Relaxed surfaces of MnNb3Se8 (R3m)

Miller indices refer to the conventional cell with roughly a = 7.0 Å, c = 19.2 Å. A slab's termination, or an adsorbate's site, needn't be the most stable one. Unless it was free, the lattice is the bulk crystal's, which may come from another functional.

A (0001) slab (2 Mn, 6 Nb and 16 Se atoms), relaxed in r2SCAN+rVV10 with the first 8 atoms held:
24
Lattice="6.9042 0 0 -3.4521 5.9792 0 0 0 24.5226" pbc="T T F"
Se 1.774 1.024 10.681
Se 5.13 1.024 10.681
Se 3.452 3.931 10.681
Se 0 3.986 10.786
Se 3.452 1.993 13.737
Se 0 1.936 13.818
Se -1.775 5.011 13.818
Se 1.775 5.011 13.818
Se 0 3.986 7.376
Se 1.776 1.025 7.474
Se 5.129 1.025 7.474
Se 3.452 3.929 7.474
Nb 0 2.033 9.08
Mn 3.452 1.993 9.076
Nb -1.692 4.963 9.08
Nb 1.692 4.963 9.08
Mn 0 0 15.424
Nb 3.452 0.037 15.424
Nb 1.758 2.971 15.424
Nb 5.146 2.971 15.424
Se 0 1.934 17.03
Se -1.777 5.012 17.03
Se 1.777 5.012 17.03
Se 3.452 1.993 17.131

A (01-15) slab (8 Mn, 24 Nb and 64 Se atoms), relaxed in r2SCAN+rVV10 with the first 36 atoms held:
96
Lattice="6.9042 0 0 0 23.6298 0 0 0 27.2802" pbc="T T F"
Nb 1.696 0.778 11.499
Nb 5.208 0.778 11.499
Nb 1.756 12.593 11.499
Nb 5.148 12.593 11.499
Se 1.678 3.359 11.757
Se 5.226 3.359 11.757
Se 1.774 15.174 11.757
Se 5.13 15.174 11.757
Se 1.677 8.407 12.261
Se 5.227 8.407 12.261
Se 1.775 20.222 12.261
Se 5.129 20.222 12.261
Mn 0 10.085 13.094
Nb 3.452 10.115 13.077
Nb 0 21.93 13.077
Mn 3.452 21.9 13.094
Se 3.452 0.767 13.408
Se 0 12.582 13.408
Se 0 0.87 13.466
Se 3.452 12.685 13.466
Se 0 5.818 13.814
Se 3.452 17.633 13.814
Se 3.452 5.813 13.913
Se 0 17.628 13.913
Nb 1.696 7.55 14.711
Nb 5.208 7.55 14.711
Nb 1.756 19.365 14.711
Nb 5.148 19.365 14.711
Se 1.678 10.13 14.969
Se 5.226 10.13 14.969
Se 1.774 21.945 14.969
Se 5.13 21.945 14.969
Se 1.775 3.364 15.473
Se 5.129 3.364 15.473
Se 1.677 15.179 15.473
Se 5.227 15.179 15.473
Se 1.759 7.642 6.921
Se 5.145 7.642 6.921
Se 1.693 19.457 6.921
Se 5.211 19.457 6.921
Se 3.452 4.165 7.473
Se 0 15.98 7.473
Se 0 4.145 7.568
Se 3.452 15.96 7.568
Nb 1.673 5.883 8.399
Nb 5.231 5.883 8.399
Nb 1.779 17.698 8.399
Nb 5.125 17.698 8.399
Se 1.774 1.502 9
Se 5.13 1.502 9
Se 1.678 13.317 9
Se 5.226 13.317 9
Nb 3.452 3.281 9.918
Nb 0 15.096 9.918
Mn 0 2.876 9.962
Mn 3.452 14.691 9.962
Se 0 6.5 10.159
Se 3.452 18.314 10.159
Se 3.452 5.969 10.293
Se 0 17.784 10.293
Se 3.452 10.84 10.599
Se 0 22.655 10.599
Se 0 10.828 10.721
Se 3.452 22.643 10.721
Nb 0 5.061 16.3
Mn 3.452 5.05 16.305
Mn 0 16.865 16.305
Nb 3.452 16.876 16.3
Se 3.452 7.553 16.626
Se 0 19.368 16.626
Se 0 7.631 16.677
Se 3.452 19.446 16.677
Se 0 0.863 16.932
Se 3.452 12.678 16.932
Se 3.452 0.673 17.011
Se 0 12.488 17.011
Nb 1.731 2.492 17.927
Nb 5.173 2.492 17.927
Nb 1.721 14.307 17.927
Nb 5.184 14.307 17.927
Se 1.791 5.079 18.186
Se 5.113 5.079 18.186
Se 1.661 16.894 18.186
Se 5.243 16.894 18.186
Mn 0 0.247 19.32
Mn 3.452 12.062 19.32
Nb 3.452 0.049 19.404
Nb 0 11.864 19.404
Se 0 2.676 19.838
Se 3.452 14.491 19.838
Se 3.452 2.479 19.983
Se 1.786 10.449 20.049
Se 5.119 10.449 20.049
Se 0 14.294 19.983
Se 1.666 22.264 20.049
Se 5.238 22.264 20.049

A (10-14) slab (6 Mn, 18 Nb and 48 Se atoms), relaxed in r2SCAN+rVV10 with the first 24 atoms held:
72
Lattice="6.9042 0 0 0 20.3805 0 0 0 24.8848" pbc="T T F"
Se 0 3.348 11.114
Se 0 13.538 11.114
Se 3.452 3.326 11.231
Se 3.452 13.516 11.231
Nb 1.696 1.517 11.841
Nb 5.208 1.517 11.841
Se 1.677 9.112 11.827
Se 5.227 9.112 11.827
Nb 1.696 11.708 11.841
Nb 5.208 11.708 11.841
Se 1.677 19.303 11.827
Se 5.227 19.303 11.827
Se 1.774 5.599 13.041
Se 5.13 5.599 13.041
Se 1.774 15.79 13.041
Se 5.13 15.79 13.041
Se 3.452 1.328 13.743
Nb 0 3.816 13.671
Mn 3.452 3.842 13.693
Se 3.452 11.518 13.743
Nb 0 14.006 13.671
Mn 3.452 14.032 13.693
Se 0 1.233 13.771
Se 0 11.423 13.771
Se 1.753 5.236 6.751
Se 5.151 5.236 6.751
Se 1.753 15.426 6.751
Se 5.151 15.426 6.751
Se 0 8.758 7.441
Se 3.452 8.78 7.448
Se 0 18.948 7.441
Se 3.452 18.97 7.448
Nb 1.675 7.001 8.227
Nb 5.23 7.001 8.227
Nb 1.675 17.191 8.227
Nb 5.23 17.191 8.227
Se 1.753 1.045 9.27
Se 5.151 1.045 9.27
Se 1.753 11.235 9.27
Se 5.151 11.235 9.27
Se 0 6.416 10.013
Nb 3.452 9.401 9.997
Se 0 16.606 10.013
Nb 3.452 19.591 9.997
Se 3.452 6.736 10.093
Mn 0 9.735 10.089
Se 3.452 16.926 10.093
Mn 0 19.926 10.089
Se 0 7.906 14.71
Se 0 18.096 14.71
Se 3.452 8.108 14.791
Se 3.452 18.299 14.791
Se 1.786 3.609 15.555
Se 5.118 3.609 15.555
Nb 1.734 6.207 15.567
Nb 5.17 6.207 15.567
Se 1.786 13.799 15.555
Se 5.118 13.799 15.555
Nb 1.734 16.397 15.567
Nb 5.17 16.397 15.567
Mn 0 8.322 17.146
Mn 0 18.512 17.146
Nb 3.452 8.528 17.233
Nb 3.452 18.718 17.233
Se 0 5.854 17.448
Se 0 16.044 17.448
Se 3.452 6.058 17.61
Se 3.452 16.248 17.61
Se 1.666 9.86 18.029
Se 5.238 9.86 18.029
Se 1.666 20.05 18.03
Se 5.238 20.05 18.03
